Relaxed surfaces of HfAl8C7 (R-3m)

Miller indices refer to the conventional cell with roughly a = 3.3 Å, c = 57.8 Å. A slab's termination, or an adsorbate's site, needn't be the most stable one. Unless it was free, the lattice is the bulk crystal's, which may come from another functional.

A (0001) slab (8 Al, 7 C and 1 Hf atoms), relaxed in r2SCAN with the first 8 atoms held:
16
Lattice="3.3341 0 0 -1.667 2.8874 0 0 0 32.4262" pbc="T T F"
Al 0 1.925 11.742
C 0 1.925 13.657
Al 0 0 13.995
Al 0 1.925 15.821
C 0 0 16.156
Al 0 0 18.077
C 0 1.925 19.025
Hf 1.667 0.962 20.374
Al 0 0 7.589
C 1.667 0.962 7.811
Al 1.667 0.962 9.749
C 0 0 10.751
C 0 0 21.724
Al 0 1.925 22.674
C 0 1.925 24.621
Al 0 0 24.832

A (10-14) slab (32 Al, 28 C and 4 Hf atoms), relaxed in r2SCAN:
64
Lattice="3.3341 0 0 0 19.6337 0 0 0 26.3683" pbc="T T F"
Al 0 15.97 7.749
C 0 14.082 7.85
Al 0 12.19 8.293
C 1.667 16.998 8.347
Al 1.667 7.595 8.427
C 1.667 5.72 8.537
Al 1.667 14.085 8.833
Al 1.667 3.827 8.966
C 0 8.628 9.096
C 1.667 11.716 9.137
Hf 0 18.49 9.111
Al 0 5.725 9.532
Al 1.667 9.848 9.65
C 1.667 0.293 9.708
C 0 3.356 9.813
Al 0 1.463 10.267
Al 1.667 16.46 10.415
C 1.667 14.565 10.742
Al 1.667 12.471 11.034
Al 0 8.11 11.092
C 0 17.545 11.122
C 0 6.21 11.438
Al 0 4.107 11.719
C 1.667 9.269 11.798
Al 0 14.423 11.754
Hf 1.667 19.142 11.805
C 0 12.293 12.068
C 0 0.966 12.445
Al 1.667 6.065 12.443
Al 0 10.415 12.515
C 1.667 3.942 12.755
Al 1.667 2.067 13.195
Al 0 17.001 13.174
C 0 15.126 13.614
Al 1.667 8.653 13.854
Al 0 13.002 13.926
C 1.667 18.101 13.924
C 1.667 6.775 14.3
Al 1.667 4.644 14.614
C 0 9.798 14.57
Al 1.667 14.961 14.649
Hf 0 19.559 14.563
C 1.667 12.857 14.931
C 1.667 1.523 15.246
Al 0 6.597 15.334
Al 1.667 10.957 15.276
C 0 4.503 15.626
Al 0 2.607 15.954
Al 1.667 17.605 16.101
C 1.667 15.712 16.556
Al 0 9.22 16.718
C 0 18.775 16.66
Al 1.667 13.342 16.837
C 0 7.352 17.231
Hf 1.667 0.577 17.257
C 1.667 10.44 17.272
Al 0 15.241 17.402
Al 0 4.983 17.535
C 0 13.348 17.831
Al 0 11.473 17.941
C 0 2.069 18.021
Al 1.667 6.878 18.075
C 1.667 4.986 18.518
Al 1.667 3.098 18.619

A (10-11) slab (64 Al, 56 C and 8 Hf atoms), relaxed in r2SCAN:
128
Lattice="6.6681 0 0 -1.667 19.2766 0 0 0 26.5351" pbc="T T F"
Hf 0 0.298 7.781
C 1.661 6.846 8.111
C 5.007 6.844 8.11
Al 1.677 4.905 8.266
Al 4.991 4.904 8.266
Al 1.646 8.713 8.284
Al 5.022 8.71 8.283
C 1.533 1.402 8.548
C 5.135 1.402 8.547
C 0.014 15.17 8.649
C 3.32 15.171 8.648
Al 0.01 13.231 8.814
Al 3.325 13.233 8.812
Al 0.07 17.04 8.849
Al 3.264 17.041 8.848
Al 3.334 2.277 8.979
C 3.334 4.248 8.984
C 0 4.41 9.082
Al 0 6.644 9.115
Al 3.334 6.744 9.078
C 3.334 9.633 9.095
C 0 9.653 9.104
Al 0 2.487 9.366
C 5.001 18.035 9.385
C 1.668 12.674 9.609
C 5 12.68 9.579
Al 5.001 15.01 9.6
Al 1.667 15.003 9.663
C 1.667 17.944 9.656
Al 1.67 10.75 9.843
Al 4.998 10.752 9.83
Hf 1.741 0.236 10.405
Hf 4.927 0.236 10.405
Al 3.334 4.744 10.977
C 3.334 6.895 11.033
Al -0.002 8.825 10.995
Al 3.336 8.825 10.991
Al 0 4.804 11.07
C 0 6.906 11.077
C 3.334 1.539 11.262
C 0 1.587 11.35
C 5.001 15.28 11.549
Al 5.001 17.212 11.499
Al 1.667 13.145 11.61
Al 5.001 13.144 11.569
C 1.667 15.244 11.61
Al 1.667 17.178 11.554
C 1.67 9.875 11.863
C 4.998 9.871 11.859
C 1.685 4.465 12.026
C 4.983 4.465 12.026
Al 1.683 6.6 12.024
Al 4.985 6.6 12.024
Al 1.691 2.544 12.186
Al 4.977 2.544 12.186
C -0.029 18.149 12.399
C 3.363 18.149 12.399
C -0.013 12.817 12.571
C 3.347 12.819 12.571
Al -0.014 14.985 12.567
Al 3.348 14.985 12.567
Al -0.006 10.895 12.741
Al 3.34 10.898 12.738
Hf 0 0.304 13.197
Hf 3.334 0.273 13.338
Al 1.673 8.958 13.794
Al 4.995 8.955 13.797
Al 1.681 4.868 13.969
Al 4.987 4.868 13.968
C 1.68 7.037 13.965
C 4.988 7.034 13.964
C 1.696 1.705 14.137
C 4.972 1.705 14.137
Al -0.024 17.31 14.349
Al 3.358 17.31 14.349
Al -0.016 13.253 14.511
Al 3.351 13.254 14.511
C -0.018 15.388 14.509
C 3.352 15.389 14.509
C -0.003 9.978 14.673
C 3.337 9.982 14.676
C 0 4.609 14.926
Al 0 6.708 14.925
Al 3.334 2.641 15.037
Al 0 2.675 14.981
C 3.334 4.574 14.986
Al 3.334 6.709 14.966
C 1.667 18.266 15.185
C 5.001 18.314 15.273
Al 1.669 11.028 15.54
Al 4.999 11.028 15.544
C 1.667 12.947 15.458
C 5.001 12.959 15.502
Al 1.667 15.05 15.465
Al 5.001 15.109 15.558
Hf 1.593 0.341 16.13
Hf 5.075 0.341 16.13
Al -0.003 9.103 16.692
Al 3.337 9.101 16.705
C 0 1.909 16.879
Al 3.334 4.843 16.935
Al 0 4.851 16.873
C -0.001 7.179 16.926
C 3.335 7.174 16.956
C 3.334 1.818 17.15
Al 1.667 17.366 17.169
C 1.667 10.2 17.431
C 5.001 10.22 17.44
Al 1.667 13.21 17.42
Al 5.001 13.109 17.457
C 1.667 15.443 17.453
C 5.001 15.605 17.552
Al 5.001 17.576 17.556
Al 1.597 2.813 17.686
Al 5.071 2.812 17.687
Al 1.657 6.623 17.721
Al 5.011 6.621 17.723
C 1.653 4.683 17.886
C 5.015 4.682 17.887
C 0.134 18.451 17.988
C 3.2 18.451 17.988
Al 0.021 11.14 18.251
Al 3.313 11.143 18.252
Al -0.01 14.948 18.269
Al 3.344 14.949 18.269
C 0.006 13.008 18.424
C 3.328 13.009 18.425
Hf 3.334 0.278 18.754

A (10-17) slab (32 Al, 28 C and 4 Hf atoms), relaxed in r2SCAN with the first 27 atoms held:
64
Lattice="3.3341 0 0 -1.667 20.3973 0 0 0 27.3833" pbc="T T F"
Al 0 10.88 11.574
C 1.667 1.756 11.707
C 1.667 19.127 11.747
Al 1.667 12.921 11.879
Al 1.667 6.558 12.066
Al 0 20.34 12.342
C 0 7.814 12.646
C 1.667 10.878 12.594
C 1.667 4.751 12.699
Al 1.667 15.686 12.951
Al 1.667 9.071 13.226
Al 1.667 2.707 13.414
C 0 16.899 13.546
C 1.667 13.873 13.585
Al 0 4.749 13.719
Hf 1.667 18.49 14.009
Al 1.667 11.833 14.299
C 0 2.709 14.433
C 0 20.081 14.472
Al 0 13.875 14.604
Al 0 7.511 14.792
Al 0 0.896 15.067
C 0 11.832 15.319
C 0 5.704 15.424
C 1.667 8.768 15.372
Al 0 16.64 15.676
Al 0 10.025 15.951
Al 1.667 13.929 7.769
C 1.667 12.06 8.119
C 0 15.059 8.195
Hf 1.667 16.647 8.74
Al 1.667 10.234 8.825
Al 0 12.153 9.096
C 0 18.201 9.152
Al 0 5.604 9.607
C 0 9.899 9.742
Al 1.667 19.359 9.658
C 0 3.74 9.961
C 1.667 6.783 10.044
Al 0 14.767 10.291
Al 0 8.074 10.424
Al 0 1.844 10.612
C 0 12.93 10.888
C 1.667 15.946 10.851
Al 1.667 3.798 10.966
Hf 0 17.57 11.36
Al 0 3.693 16.162
C 1.667 17.893 16.162
C 0 14.86 16.407
Al 1.667 5.753 16.554
Hf 0 19.368 16.587
C 0 0.581 17.122
Al 0 12.654 17.094
C 1.667 3.597 17.228
Al 1.667 14.589 17.342
Al 1.667 1.69 17.44
Al 1.667 8.567 17.571
C 0 9.853 17.973
C 1.667 12.807 18.087
C 1.667 6.796 18.234
Al 1.667 10.971 18.477
Al 0 6.328 19.061
Al 1.667 4.093 19.17
C 0 4.561 19.863
